Relaxed structures: Pnma PdSi(101) on R-3m KErS2(10-14)

5 cells of PdSi(101) on 4 of KErS2(10-14), with [10-1] along [1-210]; the film is strained by +0.8% and −4.3% in the plane and +0.9% along its normal. The learned potential PET-MAD placed the film on the substrate, for up to three pairs of terminations. DFT then relaxed up to 6 Å on each side of the interface, with the rest of the substrate held and the rest of the film rigid, and the same atoms of each slab alone.

The interface (28 Er, 28 K, 60 Pd, 56 S and 60 Si atoms), relaxed in r2SCAN+rVV10:
232
Lattice="7.9591 0 0 0 17.1939 0 0 0 44.8" pbc="T T F"
K 0.006 6.032 6.889
K 3.986 6.032 6.889
S 1.993 8.497 6.886
S 5.972 8.497 6.886
K 0.006 14.629 6.889
K 3.986 14.629 6.889
S 1.993 17.093 6.886
S 5.972 17.093 6.886
S 1.992 3.563 7.243
S 5.971 3.563 7.243
S 1.992 12.16 7.243
S 5.971 12.16 7.243
Er 0 1.643 7.278
Er 3.98 1.643 7.278
Er 0 10.24 7.278
Er 3.98 10.24 7.278
S 0.001 1.759 9.927
S 3.98 1.759 9.927
S 0.001 10.355 9.927
S 3.98 10.355 9.927
Er 1.989 3.681 9.995
Er 5.969 3.681 9.995
K 1.992 7.913 9.997
K 5.971 7.913 9.997
Er 1.989 12.278 9.995
Er 5.969 12.278 9.995
K 1.992 16.509 9.997
K 5.971 16.509 9.997
S 0 5.531 10.173
S 3.979 5.531 10.173
S 0 14.128 10.173
S 3.979 14.128 10.173
S 1.99 3.672 12.777
S 5.969 3.672 12.777
S 1.99 12.269 12.777
S 5.969 12.269 12.777
K 0 1.228 12.963
K 3.979 1.228 12.963
Er 0 5.527 12.963
Er 3.979 5.527 12.963
K 0 9.825 12.963
K 3.979 9.825 12.963
Er 0 14.124 12.963
Er 3.979 14.124 12.963
S 1.99 7.382 13.15
S 5.969 7.382 13.15
S 1.99 15.979 13.15
S 5.969 15.979 13.15
S 0 5.514 15.69
S 3.979 5.514 15.69
S 0 14.111 15.69
S 3.979 14.111 15.69
K 1.99 3.071 15.876
K 5.969 3.071 15.876
Er 1.99 7.369 15.876
Er 5.969 7.369 15.876
K 1.99 11.668 15.876
K 5.969 11.668 15.876
Er 1.99 15.966 15.876
Er 5.969 15.966 15.876
S 0 0.627 16.062
S 3.979 0.627 16.062
S 0 9.224 16.062
S 3.979 9.224 16.062
S 1.99 7.356 18.603
S 5.969 7.356 18.603
S 1.99 15.953 18.603
S 5.969 15.953 18.603
Er 0 0.614 18.789
Er 3.979 0.614 18.789
K 0 4.913 18.789
K 3.979 4.913 18.789
Er 0 9.211 18.789
Er 3.979 9.211 18.789
K 0 13.51 18.789
K 3.979 13.51 18.789
S 1.99 2.469 18.975
S 5.969 2.469 18.975
S 1.99 11.066 18.975
S 5.969 11.066 18.975
S 0.007 0.617 21.511
S 3.963 0.61 21.534
S 3.983 9.186 21.499
S 7.945 9.192 21.471
K 1.996 6.749 21.622
Er 1.995 2.484 21.705
Er 5.953 2.453 21.733
K 5.949 6.761 21.744
Er 1.991 11.038 21.698
Er 5.956 11.054 21.698
K 1.994 15.329 21.693
K 5.95 15.343 21.687
S 3.998 4.32 21.934
S 7.928 4.324 21.887
S 3.974 12.877 21.916
S 7.95 12.88 21.878
S 1.983 2.528 24.434
K 0.003 8.603 24.404
S 1.978 10.941 24.41
S 5.952 2.462 24.499
S 5.956 11.009 24.452
K 7.929 17.162 24.522
Er 0.009 4.35 24.59
S 2 6.199 24.6
K 3.935 8.62 24.564
Er 7.929 12.87 24.593
Er 3.934 4.362 24.697
Er 3.958 12.816 24.669
S 1.996 14.585 24.688
S 5.935 14.694 24.701
K 3.943 17.184 24.694
S 5.953 6.214 24.987
Pd 5.874 11.727 27.026
Pd 5.877 1.511 27.074
Pd 1.866 3.045 27.066
Pd 5.883 4.955 27.143
Pd 1.878 6.628 27.101
Pd 1.891 10.129 27.088
Pd 1.877 13.694 27.105
Pd 5.895 15.288 27.116
Pd 5.882 8.203 27.178
Si 0.27 11.872 27.404
Pd 1.925 16.99 27.354
Si 0.211 1.391 27.463
Si 0.294 4.839 27.477
Si 0.278 8.391 27.451
Si 0.236 15.363 27.479
Si 3.572 11.893 27.743
Si 3.543 4.797 27.802
Si 3.613 1.484 27.891
Si 3.549 8.359 27.865
Si 3.617 15.285 27.93
Si 5.479 3.215 28.742
Si 5.495 10.009 28.681
Si 5.499 13.459 28.679
Si 5.501 17.009 28.731
Si 5.466 6.604 28.838
Si 0.883 6.633 29.337
Si 0.898 10.08 29.327
Si 0.901 3.192 29.363
Si 0.873 13.482 29.359
Si 0.856 16.977 29.517
Pd 3.248 10.15 29.648
Pd 7.141 1.529 29.712
Pd 3.237 3.187 29.727
Pd 7.163 4.933 29.695
Pd 3.211 6.57 29.665
Pd 7.182 8.338 29.71
Pd 7.155 11.747 29.657
Pd 3.235 13.491 29.665
Pd 7.146 15.193 29.686
Pd 3.26 16.983 29.784
Pd 1.557 8.376 31.246
Pd 1.537 11.803 31.248
Pd 1.538 15.222 31.241
Pd 1.541 1.502 31.275
Pd 5.574 3.215 31.304
Pd 1.537 4.898 31.256
Pd 5.565 6.636 31.289
Pd 5.562 10.066 31.261
Pd 5.574 13.482 31.268
Pd 5.59 16.942 31.286
Si 3.904 1.483 31.539
Si 3.877 4.921 31.522
Si 3.879 8.358 31.451
Si 3.884 11.789 31.512
Si 3.895 15.21 31.501
Si 7.219 1.463 32.139
Si 7.219 4.902 32.139
Si 7.219 8.341 32.139
Si 7.219 11.78 32.139
Si 7.219 15.218 32.139
Si 1.159 3.209 32.981
Si 1.159 6.648 32.981
Si 1.159 10.086 32.981
Si 1.159 13.525 32.981
Si 1.159 16.964 32.981
Si 4.484 3.197 33.567
Si 4.484 6.636 33.567
Si 4.484 10.074 33.567
Si 4.484 13.513 33.567
Si 4.484 16.952 33.567
Pd 2.804 1.481 33.826
Pd 6.837 3.189 33.841
Pd 2.804 4.92 33.826
Pd 6.837 6.628 33.841
Pd 2.804 8.358 33.826
Pd 6.837 10.066 33.841
Pd 2.804 11.797 33.826
Pd 6.837 13.505 33.841
Pd 2.804 15.236 33.826
Pd 6.837 16.944 33.841
Pd 5.146 1.476 35.343
Pd 5.146 4.915 35.343
Pd 5.146 8.354 35.343
Pd 5.146 11.792 35.343
Pd 5.146 15.231 35.343
Pd 1.185 3.195 35.407
Pd 1.185 6.634 35.407
Pd 1.185 10.073 35.407
Pd 1.185 13.512 35.407
Pd 1.185 16.95 35.407
Si 7.506 1.476 35.746
Si 7.506 4.914 35.746
Si 7.506 8.353 35.746
Si 7.506 11.792 35.746
Si 7.506 15.231 35.746
Si 2.892 1.473 36.335
Si 2.892 4.912 36.335
Si 2.892 8.351 36.335
Si 2.892 11.79 36.335
Si 2.892 15.228 36.335
Si 4.833 3.199 37.168
Si 4.833 6.638 37.168
Si 4.833 10.077 37.168
Si 4.833 13.515 37.168
Si 4.833 16.954 37.168
Si 0.2 3.203 37.813
Si 0.2 6.642 37.813
Si 0.2 10.081 37.813
Si 0.2 13.52 37.813
Si 0.2 16.958 37.813
Pd 6.471 1.482 37.891
Pd 2.557 3.192 37.91
Pd 6.471 4.921 37.891
Pd 2.557 6.631 37.91
Pd 6.471 8.36 37.891
Pd 2.557 10.07 37.91
Pd 6.471 11.799 37.891
Pd 2.557 13.508 37.91
Pd 6.471 15.238 37.891
Pd 2.557 16.947 37.91

The strained slab of Pnma PdSi(101) alone (60 Pd and 60 Si atoms), relaxed in r2SCAN+rVV10:
120
Lattice="7.9591 0 0 0 17.1939 0 0 0 24" pbc="T T F"
Pd 5.821 1.483 6.637
Pd 1.859 3.201 6.627
Pd 5.821 4.922 6.637
Pd 1.859 6.639 6.627
Pd 5.821 8.361 6.637
Pd 1.859 10.078 6.627
Pd 5.821 11.799 6.637
Pd 1.859 13.517 6.627
Pd 5.821 15.238 6.637
Pd 1.859 16.956 6.627
Si 0.202 1.481 6.67
Si 0.202 4.92 6.67
Si 0.202 8.359 6.67
Si 0.202 11.798 6.67
Si 0.202 15.236 6.67
Si 3.529 1.482 7.318
Si 3.529 4.921 7.318
Si 3.529 8.359 7.318
Si 3.529 11.798 7.318
Si 3.529 15.237 7.318
Si 5.452 3.202 8.196
Si 5.452 6.641 8.196
Si 5.452 10.08 8.196
Si 5.452 13.518 8.196
Si 5.452 16.957 8.196
Si 0.843 3.201 8.79
Si 0.843 6.639 8.79
Si 0.843 10.078 8.79
Si 0.843 13.517 8.79
Si 0.843 16.956 8.79
Pd 7.168 1.48 9.137
Pd 7.168 4.918 9.137
Pd 7.168 8.357 9.137
Pd 7.168 11.796 9.137
Pd 7.168 15.235 9.137
Pd 3.196 3.203 9.184
Pd 3.196 6.642 9.184
Pd 3.196 10.08 9.184
Pd 3.196 13.519 9.184
Pd 3.196 16.958 9.184
Pd 1.514 1.49 10.717
Pd 5.551 3.197 10.731
Pd 1.514 4.929 10.717
Pd 5.551 6.636 10.731
Pd 1.514 8.367 10.717
Pd 5.551 10.075 10.731
Pd 1.514 11.806 10.717
Pd 5.551 13.514 10.731
Pd 1.514 15.245 10.717
Pd 5.551 16.952 10.731
Si 3.863 1.48 10.95
Si 3.863 4.918 10.95
Si 3.863 8.357 10.95
Si 3.863 11.796 10.95
Si 3.863 15.235 10.95
Si 7.2 1.469 11.582
Si 7.2 4.908 11.582
Si 7.2 8.347 11.582
Si 7.2 11.785 11.582
Si 7.2 15.224 11.582
Si 1.139 3.215 12.424
Si 1.139 6.653 12.424
Si 1.139 10.092 12.424
Si 1.139 13.531 12.424
Si 1.139 16.97 12.424
Si 4.465 3.203 13.011
Si 4.465 6.641 13.011
Si 4.465 10.08 13.011
Si 4.465 13.519 13.011
Si 4.465 16.958 13.011
Pd 2.784 1.486 13.269
Pd 6.818 3.195 13.285
Pd 2.784 4.925 13.269
Pd 6.818 6.633 13.285
Pd 2.784 8.364 13.269
Pd 6.818 10.072 13.285
Pd 2.784 11.803 13.269
Pd 6.818 13.511 13.285
Pd 2.784 15.242 13.269
Pd 6.818 16.95 13.285
Pd 5.126 1.482 14.786
Pd 5.126 4.92 14.786
Pd 5.126 8.359 14.786
Pd 5.126 11.798 14.786
Pd 5.126 15.237 14.786
Pd 1.165 3.201 14.85
Pd 1.165 6.64 14.85
Pd 1.165 10.079 14.85
Pd 1.165 13.517 14.85
Pd 1.165 16.956 14.85
Si 7.486 1.481 15.19
Si 7.486 4.92 15.19
Si 7.486 8.359 15.19
Si 7.486 11.798 15.19
Si 7.486 15.237 15.19
Si 2.872 1.479 15.779
Si 2.872 4.918 15.779
Si 2.872 8.357 15.779
Si 2.872 11.795 15.779
Si 2.872 15.234 15.779
Si 4.814 3.205 16.612
Si 4.814 6.644 16.612
Si 4.814 10.082 16.612
Si 4.814 13.521 16.612
Si 4.814 16.96 16.612
Pd 6.452 1.488 17.334
Si 0.18 3.209 17.256
Pd 6.452 4.927 17.334
Si 0.18 6.648 17.256
Pd 6.452 8.366 17.334
Si 0.18 10.086 17.256
Pd 6.452 11.805 17.334
Si 0.18 13.525 17.256
Pd 6.452 15.243 17.334
Si 0.18 16.964 17.256
Pd 2.537 3.198 17.353
Pd 2.537 6.637 17.353
Pd 2.537 10.075 17.353
Pd 2.537 13.514 17.353
Pd 2.537 16.953 17.353
